Relaxed structures: I4/mmm Dy2O2Te(102) on P-6m2 InSe(0001)

1 cell of Dy2O2Te(102) on 4 of InSe(0001), with [010] along [11-20]; the film is strained by +3.3% and −4.6% in the plane and +1.7% along its normal. The learned potential PET-MAD placed the film on the substrate, for up to three pairs of terminations. DFT then relaxed up to 6 Å on each side of the interface, with the rest of the substrate held and the rest of the film rigid, and the same atoms of each slab alone.

The interface (28 Dy, 32 In, 28 O, 32 Se and 14 Te atoms), relaxed in r2SCAN+rVV10:
134
Lattice="4.026 0 0 0 13.9464 0 0 0 69.12" pbc="T T F"
Se 0.005 0.007 6.724
Se 2.018 3.493 6.724
Se 0.005 6.98 6.724
Se 2.018 10.467 6.724
In 0.005 2.331 7.995
In 2.018 5.817 7.995
In 0.005 9.304 7.995
In 2.018 12.79 7.995
In 0 2.324 10.785
In 2.013 5.811 10.785
In 0 9.298 10.785
In 2.013 12.784 10.785
Se 0 0 12.053
Se 2.013 3.487 12.053
Se 0 6.973 12.053
Se 2.013 10.46 12.053
Se 2.013 1.162 15.174
Se 0 4.649 15.174
Se 2.013 8.135 15.174
Se 0 11.622 15.174
In 0 0 16.442
In 2.013 3.487 16.442
In 0 6.973 16.442
In 2.013 10.46 16.442
In 0 0 19.23
In 2.013 3.487 19.23
In 0 6.973 19.23
In 2.013 10.46 19.23
Se 2.013 1.162 20.498
Se 0 4.649 20.498
Se 2.013 8.135 20.498
Se 0 11.622 20.498
Se 0 0 23.62
Se 2.013 3.487 23.62
Se 0 6.973 23.62
Se 2.013 10.46 23.62
In 0 2.324 24.887
In 2.013 5.811 24.887
In 0 9.298 24.887
In 2.013 12.784 24.887
In 0 2.324 27.675
In 2.013 5.811 27.675
In 0 9.298 27.675
In 2.013 12.784 27.675
Se 0 0 28.943
Se 2.013 3.487 28.943
Se 0 6.973 28.943
Se 2.013 10.46 28.943
Se 2.013 1.162 32.065
Se 0 4.649 32.065
Se 2.013 8.135 32.065
Se 0 11.622 32.065
In 4.023 0.004 33.347
In 2.023 3.475 33.256
In 2.012 10.465 33.349
In 4.021 6.98 33.353
In 2.081 3.347 35.966
In 4.005 6.967 36.172
In 1.969 10.451 36.158
In 4.017 13.918 36.159
Se 0.077 4.533 37.241
Se 1.995 1.141 37.436
Se 1.973 8.123 37.444
Se 3.983 11.61 37.445
Dy 1.607 3.355 39.844
O 3.611 2.557 40.159
O 3.609 9.45 40.199
Te 3.341 5.954 40.321
Dy 1.562 8.565 40.67
Dy 3.628 11.26 41.452
Te 1.62 13.728 41.823
O 1.595 3.262 41.948
O 1.62 10.341 41.895
Dy 3.614 2.333 42.353
Dy 1.62 5.169 43.063
O 3.627 4.245 43.563
Te 3.829 7.765 43.574
O 3.642 11.19 43.627
Dy 1.635 10.317 44.132
Dy 3.637 13.116 44.716
O 1.621 12.205 45.24
Te 1.624 1.737 45.252
O 1.621 5.209 45.26
Dy 3.635 4.325 45.787
Dy 1.621 7.108 46.39
O 3.634 6.223 46.917
Te 3.637 9.702 46.928
O 3.634 13.174 46.936
Dy 1.622 12.29 47.464
Dy 3.634 1.126 48.067
O 1.621 0.242 48.593
Te 1.624 3.72 48.605
O 1.621 7.192 48.612
Dy 3.635 6.308 49.14
Dy 1.621 9.091 49.743
O 3.634 1.211 50.289
O 3.634 8.207 50.27
Te 3.637 11.684 50.282
Dy 1.622 0.327 50.817
Dy 3.634 3.109 51.42
O 1.621 2.225 51.946
Te 1.624 5.703 51.958
O 1.621 9.175 51.965
Dy 3.635 8.291 52.493
Dy 1.621 11.073 53.096
O 3.634 3.194 53.642
O 3.634 10.19 53.623
Te 3.637 13.668 53.634
Dy 1.622 2.309 54.17
Dy 3.634 5.092 54.773
O 1.621 4.208 55.299
Te 1.624 7.686 55.311
O 1.621 11.158 55.318
Dy 3.635 10.274 55.846
Dy 1.621 13.056 56.449
Te 3.637 1.704 56.987
O 3.634 5.176 56.995
O 3.634 12.172 56.976
Dy 1.621 4.265 57.523
Dy 3.633 7.086 58.055
O 1.621 6.21 58.574
Te 1.625 9.653 58.705
O 1.622 13.146 58.687
Dy 3.635 12.206 59.177
Dy 1.622 1.105 59.905
O 3.636 0.168 60.305
O 3.634 7.082 60.302
Te 3.634 3.672 60.437
Dy 1.621 6.16 60.743
Dy 3.632 8.855 61.528
O 1.622 7.955 62
O 1.623 0.868 62.137
Te 1.62 11.464 62.123
Dy 3.638 0.001 62.39

The strained slab of I4/mmm Dy2O2Te(102) alone (28 Dy, 28 O and 14 Te atoms), relaxed in r2SCAN+rVV10:
70
Lattice="4.026 0 0 0 13.9464 0 0 0 35.84" pbc="T T F"
Dy 1.625 3.427 6.659
O 3.638 2.557 6.915
Te 3.641 5.891 6.912
O 3.637 9.389 7.053
Dy 1.625 8.496 7.527
Dy 3.636 11.196 8.299
O 1.624 3.244 8.733
O 1.623 10.277 8.742
Te 1.623 13.678 8.651
Dy 3.637 2.302 9.12
Dy 1.623 5.144 9.865
Te 3.629 7.705 10.344
O 3.636 4.212 10.352
O 3.636 11.136 10.466
Dy 1.622 10.27 10.974
Dy 3.636 13.086 11.516
O 1.623 12.174 12.043
Te 1.625 1.706 12.054
O 1.623 5.178 12.062
Dy 3.636 4.294 12.59
Dy 1.623 7.076 13.192
O 3.635 6.192 13.719
Te 3.638 9.67 13.731
O 3.635 13.143 13.738
Dy 1.623 12.259 14.266
Dy 3.636 1.094 14.869
O 1.623 0.21 15.396
Te 1.625 3.688 15.407
O 1.623 7.161 15.415
Dy 3.636 6.277 15.943
Dy 1.623 9.059 16.545
O 3.635 1.179 17.091
O 3.635 8.175 17.072
Te 3.638 11.653 17.084
Dy 1.623 0.295 17.619
Dy 3.636 3.077 18.222
O 1.623 2.193 18.749
Te 1.625 5.671 18.76
O 1.623 9.144 18.768
Dy 3.636 8.26 19.296
Dy 1.623 11.042 19.898
O 3.635 3.162 20.444
O 3.635 10.158 20.425
Te 3.638 13.636 20.437
Dy 1.623 2.278 20.972
Dy 3.636 5.06 21.575
O 1.623 4.176 22.102
Te 1.625 7.654 22.113
O 1.623 11.127 22.121
Dy 3.636 10.243 22.649
Dy 1.623 13.025 23.251
Te 3.638 1.673 23.79
O 3.635 5.145 23.797
O 3.635 12.141 23.778
Dy 1.623 4.234 24.325
Dy 3.635 7.055 24.857
O 1.623 6.179 25.376
Te 1.626 9.621 25.507
O 1.624 13.114 25.489
Dy 3.637 12.175 25.98
Dy 1.624 1.074 26.707
O 3.638 0.137 27.107
O 3.635 7.051 27.104
Te 3.636 3.64 27.24
Dy 1.623 6.129 27.546
Dy 3.634 8.824 28.33
O 1.624 7.923 28.802
O 1.624 0.836 28.94
Te 1.622 11.433 28.925
Dy 3.64 13.916 29.193
